Relaxed structures: Pm-3m YB6(110) on Amm2 BaTiO3(010)

1 cell of YB6(110) on 1 of BaTiO3(010), with [001] along [100]; the film is strained by −1.6% and −2.8% in the plane and +1.3% along its normal. The learned potential PET-MAD placed the film on the substrate, for up to three pairs of terminations. DFT then relaxed up to 6 Å on each side of the interface, with the rest of the substrate held and the rest of the film rigid, and the same atoms of each slab alone.

The interface (24 B, 7 Ba, 21 O, 7 Ti and 4 Y atoms), relaxed in r2SCAN+rVV10:
63
Lattice="3.9716 0 0 0 5.6833 0 0 0 44.8" pbc="T T F"
O 1.984 1.417 6.807
Ba 0.003 0.006 7.866
Ti 1.995 2.628 8.049
O 3.967 3.015 7.964
O 1.982 4.432 9.35
O 1.986 1.513 9.469
O 3.968 0.065 10.799
Ba 0.003 2.854 10.849
Ti 1.992 5.599 10.796
O 1.986 4.354 12.213
O 1.986 1.513 12.259
Ba 0 0.007 13.653
Ti 1.986 2.783 13.653
O 0 2.919 13.653
O 1.986 1.513 15.047
O 1.986 4.354 15.093
O 0 0.078 16.487
Ba 0 2.849 16.487
Ti 1.986 5.625 16.487
O 1.986 1.513 17.927
O 1.986 4.354 17.881
Ba 0 0.007 19.321
Ti 1.986 2.783 19.321
O 0 2.919 19.321
O 1.994 1.504 20.696
O 1.998 4.349 20.797
Ba 3.952 2.871 22.101
O 0.052 0.063 22.181
Ti 1.914 5.655 22.188
O 2.01 1.549 23.471
O 2.028 4.436 23.666
Ti 1.898 2.796 24.816
O 0.061 2.935 24.861
Ba 0.007 5.623 25.271
O 2.027 1.4 26.106
B 2.038 2.188 27.279
B 2.035 3.773 27.444
B 2.038 5.016 28.482
B 2.039 1.131 28.58
Y 0.047 3.147 29.174
B 0.846 0.234 29.394
B 3.234 0.233 29.391
B 2.042 1.081 30.311
B 2.042 5.053 30.279
B 2.047 2.206 31.486
B 2.047 3.936 31.473
Y 0.062 0.235 32.343
B 3.241 3.077 32.349
B 0.855 3.077 32.35
B 2.049 2.219 33.228
B 2.049 3.947 33.224
B 2.047 1.113 34.403
B 2.047 5.05 34.401
B 0.854 0.239 35.252
B 3.237 0.239 35.251
Y 0.077 3.077 35.413
B 2.046 1.128 36.152
B 2.045 5.028 36.151
B 2.044 2.167 37.43
B 2.044 3.987 37.427
Y 0.055 0.248 37.743
B 0.82 3.074 38.073
B 3.266 3.078 38.071

The strained slab of Pm-3m YB6(110) alone (24 B and 4 Y atoms), relaxed in r2SCAN+rVV10:
28
Lattice="3.9716 0 0 0 5.6833 0 0 0 24" pbc="T T F"
B 2.057 2.322 6.709
B 2.056 3.8 6.708
B 2.057 1.078 7.682
B 2.057 5.044 7.681
Y 0.07 3.06 8.341
B 0.863 0.219 8.584
B 3.252 0.219 8.583
B 2.058 1.082 9.459
B 2.058 5.038 9.457
B 2.059 2.196 10.652
B 2.059 3.924 10.65
Y 0.072 0.222 11.485
B 0.866 3.061 11.524
B 3.253 3.061 11.524
B 2.059 2.199 12.399
B 2.059 3.927 12.395
B 2.057 1.093 13.573
B 2.058 5.03 13.572
B 0.865 0.219 14.422
B 3.248 0.219 14.422
Y 0.087 3.057 14.584
B 2.056 1.108 15.323
B 2.055 5.008 15.321
B 2.054 2.147 16.601
B 2.054 3.967 16.598
Y 0.065 0.228 16.914
B 0.831 3.054 17.244
B 3.277 3.058 17.241

The interface (24 B, 7 Ba, 21 O, 7 Ti and 4 Y atoms), relaxed in r2SCAN+rVV10:
63
Lattice="3.9716 0 0 0 5.6833 0 0 0 46.08" pbc="T T F"
O 1.984 1.417 7.129
Ba 0.003 0.006 8.189
O 3.967 3.015 8.287
Ti 1.995 2.628 8.372
O 1.982 4.432 9.673
O 1.986 1.513 9.792
O 3.968 0.065 11.122
Ti 1.992 5.599 11.118
Ba 0.003 2.854 11.172
O 1.986 4.354 12.536
O 1.986 1.513 12.582
Ba 0 0.007 13.976
Ti 1.986 2.783 13.976
O 0 2.919 13.976
O 1.986 1.513 15.37
O 1.986 4.354 15.416
O 0 0.078 16.81
Ba 0 2.849 16.81
Ti 1.986 5.625 16.81
O 1.986 4.354 18.204
O 1.986 1.513 18.25
Ba 0 0.007 19.644
Ti 1.986 2.783 19.644
O 0 2.919 19.644
O 1.995 1.528 21.029
O 1.994 4.371 21.132
Ba 3.955 2.906 22.435
O 0.045 0.111 22.501
Ti 1.917 5.67 22.509
O 2.001 1.596 23.822
O 2.021 4.502 23.994
Ti 1.925 2.817 25.154
O 0.048 3.052 25.22
Ba 3.966 0.088 25.558
O 2.021 1.635 26.537
B 1.241 4.646 28.44
B 2.783 4.646 28.445
Y 2.015 1.903 28.657
B 0.027 3.774 29.149
B 0.027 5.594 29.082
B 0.028 0.953 30.395
B 0.029 2.735 30.443
Y 2.013 4.692 31.011
B 1.218 1.826 31.296
B 2.811 1.826 31.296
B 0.029 0.953 32.169
B 0.029 2.671 32.196
B 0.029 3.791 33.374
B 0.029 5.523 33.359
B 1.223 4.666 34.238
B 2.807 4.665 34.239
Y 2.019 1.838 34.433
B 0.03 3.801 35.111
B 0.03 5.527 35.11
B 0.03 0.963 36.279
B 0.029 2.679 36.279
B 1.219 1.822 37.151
B 2.811 1.822 37.152
Y 2.009 4.677 37.35
B 0.027 0.983 38.074
B 0.03 2.665 38.07
B 0.03 3.934 39.007
B 0.024 5.399 39.012

The strained slab of Pm-3m YB6(110) alone (24 B and 4 Y atoms), relaxed in r2SCAN+rVV10:
28
Lattice="3.9716 0 0 0 5.6833 0 0 0 24" pbc="T T F"
B 1.244 4.735 6.702
B 2.784 4.735 6.701
Y 2.014 1.895 7.019
B 0.028 3.822 7.356
B 0.028 5.648 7.357
B 0.029 0.989 8.667
B 0.029 2.798 8.666
Y 2.016 4.734 9.371
B 1.219 1.893 9.532
B 2.811 1.894 9.533
B 0.03 1.036 10.424
B 0.03 2.751 10.424
B 0.033 3.869 11.599
B 0.033 5.601 11.599
B 1.227 4.736 12.47
B 2.811 4.735 12.471
Y 2.022 1.908 12.665
B 0.034 3.871 13.343
B 0.034 5.597 13.341
B 0.034 1.033 14.511
B 0.033 2.749 14.511
B 1.223 1.892 15.383
B 2.814 1.892 15.383
Y 2.013 4.747 15.582
B 0.031 1.053 16.306
B 0.034 2.735 16.302
B 0.034 4.004 17.239
B 0.028 5.469 17.243
